Relaxed structures: P-3m1 Ge2Sb2Te5(0001) on C2/c BiVO4(010)

5 cells of Ge2Sb2Te5(0001) on 3 of BiVO4(010), with [1-100] along [102]; the film is strained by +2.2% and −1.6% in the plane and −0.1% along its normal. The learned potential PET-MAD placed the film on the substrate, for up to three pairs of terminations. DFT then relaxed up to 6 Å on each side of the interface, with the rest of the substrate held and the rest of the film rigid, and the same atoms of each slab alone.

The interface (24 Bi, 20 Ge, 96 O, 20 Sb, 50 Te and 24 V atoms), relaxed in r2SCAN+rVV10:
234
Lattice="5.112 5.1177 0 -10.2192 5.1177 0 0 0 69.12" pbc="T T F"
O -2.704 1.825 6.528
O -7.813 6.943 6.528
O -2.702 6.943 6.528
O -4.987 3.328 6.557
O 0.123 3.328 6.557
O -4.986 8.445 6.557
V -3.836 2.559 7.483
V 1.275 2.559 7.483
Bi -6.378 5.098 7.515
Bi -1.267 5.098 7.515
Bi 3.843 5.098 7.515
V -3.834 7.677 7.483
O 0.452 1.229 8.369
O -3 3.873 8.381
O 2.111 3.873 8.381
O -4.657 6.346 8.369
O 0.453 6.346 8.369
O -2.998 8.99 8.381
O -2.035 1.259 9.326
O -5.629 3.86 9.327
O -0.518 3.86 9.327
O -7.144 6.377 9.326
O -2.034 6.377 9.326
O -5.627 8.977 9.327
V -1.28 2.558 10.226
Bi -8.939 5.119 10.229
Bi -3.829 5.119 10.229
Bi 1.282 5.119 10.229
V -6.389 7.675 10.226
V -1.278 7.675 10.226
O -0.042 1.871 11.166
O -2.513 3.245 11.171
O 2.597 3.245 11.171
O -5.151 6.989 11.166
O -0.04 6.989 11.166
O -2.512 8.363 11.171
O -5.109 4.394 12.258
O 0.001 4.394 12.258
O -7.663 5.841 12.258
O -2.553 5.841 12.258
O 2.557 5.841 12.258
O -5.108 9.512 12.258
Bi -3.832 2.559 13.179
Bi 1.278 2.559 13.179
V -6.386 5.118 13.174
V -1.276 5.118 13.174
V 3.834 5.118 13.174
Bi -3.83 7.677 13.179
O -0.564 1.271 14.095
O -7.1 3.847 14.095
O -1.989 3.847 14.095
O 3.121 3.847 14.095
O -5.673 6.388 14.095
O -0.563 6.388 14.095
O -4.544 3.847 15.163
O 0.566 3.847 15.163
O -8.228 6.388 15.163
O -3.118 6.388 15.163
O 1.992 6.388 15.163
O -4.543 8.965 15.163
Bi -1.277 2.559 16.08
V -8.942 5.118 16.085
V -3.831 5.118 16.085
V 1.279 5.118 16.085
Bi -6.386 7.677 16.08
Bi -1.275 7.677 16.08
O 0.001 0.724 17.001
O -7.665 4.394 17.001
O -2.554 4.394 17.001
O 2.556 4.394 17.001
O -5.108 5.841 17.001
O 0.002 5.841 17.001
O -2.555 1.835 18.04
O -5.109 3.282 18.04
O 0.001 3.282 18.04
O -7.664 6.953 18.04
O -2.553 6.953 18.04
O -5.107 8.4 18.04
V -3.832 2.559 18.956
V 1.278 2.559 18.956
Bi -6.386 5.118 18.961
Bi -1.276 5.118 18.961
Bi 3.834 5.118 18.961
V -3.83 7.676 18.956
O 0.565 1.288 19.878
O -3.119 3.83 19.878
O 1.992 3.83 19.878
O -4.543 6.406 19.878
O 0.567 6.406 19.878
O -3.117 8.947 19.878
O -1.99 1.288 20.945
O -5.674 3.829 20.945
O -0.564 3.829 20.945
O -7.099 6.406 20.945
O -1.988 6.406 20.945
O -5.672 8.947 20.945
V -1.277 2.559 21.867
Bi -8.942 5.118 21.862
Bi -3.831 5.118 21.862
Bi 1.279 5.118 21.862
V -6.386 7.677 21.867
V -1.275 7.677 21.867
O 0 1.835 22.783
O -2.554 3.282 22.783
O 2.557 3.282 22.783
O -5.109 6.953 22.783
O 0.002 6.953 22.783
O -2.552 8.4 22.783
O -5.153 4.429 23.868
O -0.04 4.428 23.876
O -7.615 5.801 23.89
O -2.506 5.805 23.882
O 2.595 5.809 23.884
O -5.147 9.545 23.863
Bi -3.833 2.566 24.805
Bi 1.274 2.567 24.82
V -6.373 5.124 24.829
V -1.266 5.127 24.826
V 3.844 5.124 24.814
Bi -3.834 7.683 24.793
O -0.53 1.303 25.714
O -7.158 3.824 25.733
O -2.033 3.827 25.733
O 3.07 3.834 25.728
O -5.631 6.434 25.71
O -0.509 6.428 25.714
O 0.455 3.822 26.649
O -4.694 3.859 26.622
O -4.672 8.94 26.633
O -8.127 6.478 26.699
O -2.987 6.472 26.671
O 2.081 6.504 26.713
V -8.943 5.121 27.537
V -3.821 5.132 27.522
Bi -1.306 7.744 27.533
Bi -6.396 7.754 27.549
Bi -1.315 2.608 27.554
V 1.291 5.118 27.553
O -2.687 4.304 28.443
O 0.137 0.687 28.509
O -7.787 4.319 28.461
O 2.481 4.353 28.463
O 0.155 5.781 28.541
O -4.914 5.881 28.505
Te -2.926 1.745 31.079
Te 1.121 2.736 31.088
Te -6.033 4.693 31.124
Te -1.962 5.847 31.13
Te -5.017 8.82 31.093
Sb -0.659 1.093 32.764
Sb -3.758 4.146 32.807
Sb 0.35 5.184 32.782
Sb -6.804 7.229 32.817
Sb -2.711 8.212 32.806
Te -1.294 3.34 34.793
Te 2.773 4.357 34.798
Te -4.407 6.398 34.833
Te -0.296 7.431 34.814
Te -8.488 5.394 34.85
Ge -3.184 1.718 36.49
Ge 0.905 2.741 36.49
Ge -6.249 4.788 36.49
Ge -2.16 5.812 36.49
Ge -5.226 8.883 36.49
Te -0.674 0.918 38.212
Te -3.739 3.989 38.212
Te 0.35 5.012 38.212
Te -6.804 7.059 38.212
Te -2.716 8.083 38.212
Ge -1.482 3.422 39.94
Ge 2.607 4.446 39.94
Ge -8.636 5.47 39.94
Ge -4.547 6.493 39.94
Ge -0.458 7.517 39.94
Te -3.084 1.608 41.602
Te 1.005 2.632 41.602
Te -6.149 4.679 41.602
Te -2.061 5.702 41.602
Te -5.126 8.773 41.602
Sb -0.782 0.987 43.627
Sb -3.847 4.058 43.627
Sb 0.242 5.081 43.627
Sb -6.912 7.128 43.627
Sb -2.824 8.152 43.627
Te -1.408 3.306 45.328
Te 2.68 4.329 45.328
Te -8.562 5.353 45.328
Te -4.473 6.376 45.328
Te -0.385 7.4 45.328
Te -3.059 1.652 48.435
Te 1.029 2.676 48.435
Te -6.125 4.723 48.435
Te -2.036 5.747 48.435
Te -5.101 8.817 48.435
Sb -0.751 1.018 50.133
Sb -3.816 4.089 50.133
Sb 0.272 5.112 50.133
Sb -6.882 7.16 50.133
Sb -2.793 8.183 50.133
Te -1.365 3.33 52.149
Te 2.723 4.354 52.149
Te -8.519 5.377 52.149
Te -4.431 6.401 52.149
Te -0.342 7.424 52.149
Ge -3.184 1.718 53.81
Ge 0.905 2.741 53.81
Ge -6.249 4.788 53.81
Ge -2.16 5.812 53.81
Ge -5.226 8.883 53.81
Te -0.674 0.918 55.532
Te -3.739 3.989 55.532
Te 0.35 5.012 55.532
Te -6.804 7.059 55.532
Te -2.716 8.083 55.532
Ge -1.482 3.422 57.26
Ge 2.607 4.446 57.26
Ge -8.636 5.47 57.26
Ge -4.547 6.493 57.26
Ge -0.458 7.517 57.26
Te -3.1 1.585 58.918
Te 0.988 2.608 58.918
Te -6.166 4.655 58.918
Te -2.077 5.679 58.918
Te -5.142 8.75 58.918
Sb -0.81 0.938 60.93
Sb -3.875 4.009 60.93
Sb 0.214 5.033 60.93
Sb -6.94 7.08 60.93
Sb -2.852 8.103 60.93
Te -1.445 3.238 62.625
Te 2.644 4.261 62.625
Te -8.599 5.285 62.625
Te -4.51 6.309 62.625
Te -0.422 7.332 62.625

The strained slab of P-3m1 Ge2Sb2Te5(0001) alone (20 Ge, 20 Sb and 50 Te atoms), relaxed in r2SCAN+rVV10:
90
Lattice="5.112 5.1177 0 -10.2192 5.1177 0 0 0 44.8" pbc="T T F"
Te -2.961 1.707 6.645
Te 1.126 2.73 6.646
Te -6.027 4.778 6.644
Te -1.935 5.799 6.646
Te -5.003 8.873 6.644
Sb -0.663 1.065 8.346
Sb -3.728 4.138 8.345
Sb 0.364 5.161 8.346
Sb -6.791 7.208 8.345
Sb -2.703 8.23 8.345
Te -1.3 3.358 10.357
Te 2.788 4.383 10.36
Te -8.454 5.407 10.357
Te -4.368 6.43 10.358
Te -0.277 7.452 10.357
Ge -3.146 1.724 12.021
Ge 0.943 2.748 12.021
Ge -6.211 4.795 12.021
Ge -2.122 5.818 12.021
Ge -5.187 8.889 12.021
Te -0.635 0.925 13.743
Te -3.701 3.995 13.743
Te 0.388 5.019 13.743
Te -6.766 7.066 13.743
Te -2.677 8.089 13.743
Ge -1.443 3.429 15.471
Ge 2.645 4.452 15.471
Ge -8.597 5.476 15.471
Ge -4.509 6.499 15.471
Ge -0.42 7.523 15.471
Te -3.046 1.614 17.133
Te 1.043 2.638 17.133
Te -6.111 4.685 17.133
Te -2.022 5.709 17.133
Te -5.087 8.779 17.133
Sb -0.744 0.993 19.158
Sb -3.809 4.064 19.158
Sb 0.28 5.088 19.158
Sb -6.874 7.135 19.158
Sb -2.785 8.158 19.158
Te -1.37 3.312 20.859
Te 2.719 4.335 20.859
Te -8.524 5.359 20.859
Te -4.435 6.383 20.859
Te -0.347 7.406 20.859
Te -3.021 1.659 23.966
Te 1.068 2.682 23.966
Te -6.086 4.729 23.966
Te -1.998 5.753 23.966
Te -5.063 8.823 23.966
Sb -0.713 1.025 25.665
Sb -3.778 4.095 25.665
Sb 0.311 5.119 25.665
Sb -6.843 7.166 25.665
Sb -2.755 8.189 25.665
Te -1.327 3.336 27.68
Te 2.762 4.36 27.68
Te -8.481 5.383 27.68
Te -4.392 6.407 27.68
Te -0.303 7.43 27.68
Ge -3.146 1.724 29.342
Ge 0.943 2.748 29.342
Ge -6.211 4.795 29.342
Ge -2.122 5.818 29.342
Ge -5.187 8.889 29.342
Te -0.635 0.925 31.064
Te -3.701 3.995 31.064
Te 0.388 5.019 31.064
Te -6.766 7.066 31.064
Te -2.677 8.089 31.064
Ge -1.443 3.429 32.791
Ge 2.645 4.452 32.791
Ge -8.597 5.476 32.791
Ge -4.509 6.499 32.791
Ge -0.42 7.523 32.791
Te -3.062 1.591 34.449
Te 1.027 2.615 34.449
Te -6.127 4.662 34.449
Te -2.039 5.685 34.449
Te -5.104 8.756 34.449
Sb -0.772 0.945 36.461
Sb -3.837 4.015 36.461
Sb 0.252 5.039 36.461
Sb -6.902 7.086 36.461
Sb -2.814 8.11 36.461
Te -1.407 3.244 38.156
Te 2.682 4.268 38.156
Te -8.561 5.291 38.156
Te -4.472 6.315 38.156
Te -0.383 7.338 38.156

The interface (24 Bi, 20 Ge, 96 O, 20 Sb, 50 Te and 24 V atoms), relaxed in r2SCAN+rVV10:
234
Lattice="5.112 5.1177 0 -10.2192 5.1177 0 0 0 71.68" pbc="T T F"
O -4.593 3.979 7.764
O 0.517 3.979 7.764
O -8.202 6.263 7.759
O -3.092 6.263 7.759
O 2.019 6.263 7.759
O -4.592 9.097 7.764
Bi -1.269 2.562 8.735
V -8.943 5.119 8.701
V -3.833 5.119 8.701
V 1.277 5.119 8.701
Bi -6.378 7.68 8.735
Bi -1.268 7.68 8.735
O -0.035 0.831 9.607
O -7.614 4.291 9.588
O -2.504 4.291 9.588
O 2.606 4.291 9.588
O -5.144 5.949 9.607
O -0.033 5.949 9.607
O -2.525 1.801 10.547
O -5.131 3.322 10.54
O -0.02 3.321 10.54
O -7.634 6.919 10.547
O -2.524 6.919 10.547
O -5.129 8.439 10.54
V -3.831 2.558 11.442
V 1.279 2.558 11.442
Bi -6.384 5.117 11.444
Bi -1.274 5.117 11.444
Bi 3.837 5.117 11.444
V -3.83 7.675 11.442
O 0.594 1.327 12.388
O -3.151 3.794 12.382
O 1.96 3.794 12.382
O -4.515 6.445 12.388
O 0.595 6.445 12.388
O -3.149 8.912 12.382
O -1.99 1.288 13.49
O -5.674 3.829 13.49
O -0.564 3.829 13.49
O -7.099 6.406 13.49
O -1.988 6.406 13.49
O -5.672 8.947 13.49
V -1.277 2.559 14.412
Bi -8.942 5.118 14.407
Bi -3.831 5.118 14.407
Bi 1.279 5.118 14.407
V -6.386 7.677 14.412
V -1.275 7.677 14.412
O 0 1.835 15.328
O -2.554 3.282 15.328
O 2.557 3.282 15.328
O -5.109 6.953 15.328
O 0.002 6.953 15.328
O -2.552 8.4 15.328
O -5.109 4.394 16.367
O 0.001 4.394 16.367
O -7.663 5.841 16.367
O -2.553 5.841 16.367
O 2.557 5.841 16.367
O -5.108 9.512 16.367
Bi -3.832 2.559 17.288
Bi 1.278 2.559 17.288
V -6.386 5.118 17.283
V -1.276 5.118 17.283
V 3.834 5.118 17.283
Bi -3.83 7.677 17.288
O -0.564 1.271 18.204
O -7.1 3.847 18.204
O -1.989 3.847 18.204
O 3.121 3.847 18.204
O -5.673 6.388 18.204
O -0.563 6.388 18.204
O -4.544 3.847 19.272
O 0.566 3.847 19.272
O -8.228 6.388 19.272
O -3.118 6.388 19.272
O 1.992 6.388 19.272
O -4.543 8.965 19.272
Bi -1.277 2.559 20.189
V -8.942 5.118 20.194
V -3.831 5.118 20.194
V 1.279 5.118 20.194
Bi -6.386 7.677 20.189
Bi -1.275 7.677 20.189
O 0.001 0.724 21.11
O -7.665 4.394 21.11
O -2.554 4.394 21.11
O 2.556 4.394 21.11
O -5.108 5.841 21.11
O 0.002 5.841 21.11
O -2.555 1.835 22.149
O -5.109 3.282 22.149
O 0.001 3.282 22.149
O -7.664 6.953 22.149
O -2.553 6.953 22.149
O -5.107 8.4 22.149
V -3.832 2.559 23.065
V 1.278 2.559 23.065
Bi -6.386 5.118 23.07
Bi -1.276 5.118 23.07
Bi 3.834 5.118 23.07
V -3.83 7.676 23.065
O 0.565 1.288 23.987
O -3.119 3.83 23.987
O 1.992 3.83 23.987
O -4.543 6.406 23.987
O 0.567 6.406 23.987
O -3.117 8.947 23.987
O -1.953 1.331 25.116
O -5.708 3.789 25.096
O -0.591 3.796 25.097
O -7.076 6.438 25.095
O -1.964 6.442 25.106
O -5.693 8.914 25.083
Bi -8.943 5.115 26.016
Bi -3.843 5.117 26.03
Bi 1.284 5.117 26.036
V -6.39 7.683 26.028
V -1.284 7.68 26.047
V -1.276 2.572 26.053
O -2.592 3.314 26.943
O 2.542 3.324 26.925
O -5.102 6.912 26.943
O -2.58 8.444 26.938
O 0.024 1.788 26.952
O 0.025 6.915 26.951
O 0.006 4.272 27.834
O -5.094 4.288 27.881
O -7.749 5.945 27.902
O -2.627 5.949 27.874
O 2.491 5.928 27.935
O -5.07 9.402 27.872
V -1.289 5.119 28.725
Bi -3.879 2.545 28.764
Bi 1.239 2.529 28.761
V -6.409 5.123 28.77
V 3.871 5.144 28.781
Bi -3.882 7.669 28.768
O -0.432 1.206 29.682
O -7.138 3.99 29.734
O -2.01 3.997 29.708
O -5.646 6.279 29.704
O -0.51 6.266 29.668
O 3.214 4.031 29.789
Te 1.878 2.111 32.394
Te -5.199 4.089 32.383
Te 2.848 6.236 32.435
Te -4.218 8.232 32.378
Te -1.182 5.149 32.495
Sb 0.087 0.48 34.09
Sb -2.977 3.509 34.131
Sb -6.024 6.581 34.066
Sb -1.933 7.6 34.089
Sb 1.108 4.576 34.162
Te -0.545 2.682 36.135
Te 3.557 3.71 36.109
Te -7.713 4.779 36.115
Te -3.635 5.807 36.134
Te 0.454 6.795 36.151
Ge 1.671 2.112 37.803
Ge -5.483 4.159 37.803
Ge -1.395 5.183 37.803
Ge 2.694 6.206 37.803
Ge -4.46 8.253 37.803
Te 0.092 0.289 39.525
Te -2.973 3.36 39.525
Te 1.115 4.383 39.525
Te -6.038 6.431 39.525
Te -1.95 7.454 39.525
Ge -0.716 2.793 41.252
Ge 3.373 3.817 41.252
Ge -7.87 4.84 41.252
Ge -3.781 5.864 41.252
Ge 0.308 6.888 41.252
Te 1.771 2.003 42.914
Te -5.383 4.05 42.914
Te -1.295 5.073 42.914
Te 2.794 6.097 42.914
Te -4.36 8.144 42.914
Sb -0.016 0.358 44.94
Sb -3.081 3.429 44.94
Sb 1.008 4.452 44.94
Sb -6.146 6.499 44.94
Sb -2.058 7.523 44.94
Te -0.642 2.676 46.64
Te 3.446 3.7 46.64
Te -7.796 4.724 46.64
Te -3.708 5.747 46.64
Te 0.381 6.771 46.64
Te 1.795 2.047 49.747
Te -5.359 4.094 49.747
Te -1.27 5.117 49.747
Te 2.819 6.141 49.747
Te -4.335 8.188 49.747
Sb 0.015 0.389 51.446
Sb -3.05 3.46 51.446
Sb 1.038 4.484 51.446
Sb -6.116 6.53 51.446
Sb -2.027 7.554 51.446
Te -0.599 2.701 53.461
Te 3.489 3.724 53.461
Te -7.753 4.748 53.461
Te -3.665 5.771 53.461
Te 0.424 6.795 53.461
Ge 1.671 2.112 55.123
Ge -5.483 4.159 55.123
Ge -1.395 5.183 55.123
Ge 2.694 6.206 55.123
Ge -4.46 8.253 55.123
Te 0.092 0.289 56.845
Te -2.973 3.36 56.845
Te 1.115 4.383 56.845
Te -6.038 6.431 56.845
Te -1.95 7.454 56.845
Ge -0.716 2.793 58.572
Ge 3.373 3.817 58.572
Ge -7.87 4.84 58.572
Ge -3.781 5.864 58.572
Ge 0.308 6.888 58.572
Te 1.754 1.979 60.23
Te -5.4 4.027 60.23
Te -1.311 5.05 60.23
Te 2.778 6.074 60.23
Te -4.376 8.121 60.23
Sb -0.044 0.309 62.242
Sb -3.109 3.38 62.242
Sb 0.979 4.404 62.242
Sb -6.175 6.451 62.242
Sb -2.086 7.474 62.242
Te -0.679 2.609 63.938
Te 3.41 3.632 63.938
Te -7.833 4.656 63.938
Te -3.744 5.679 63.938
Te 0.344 6.703 63.938
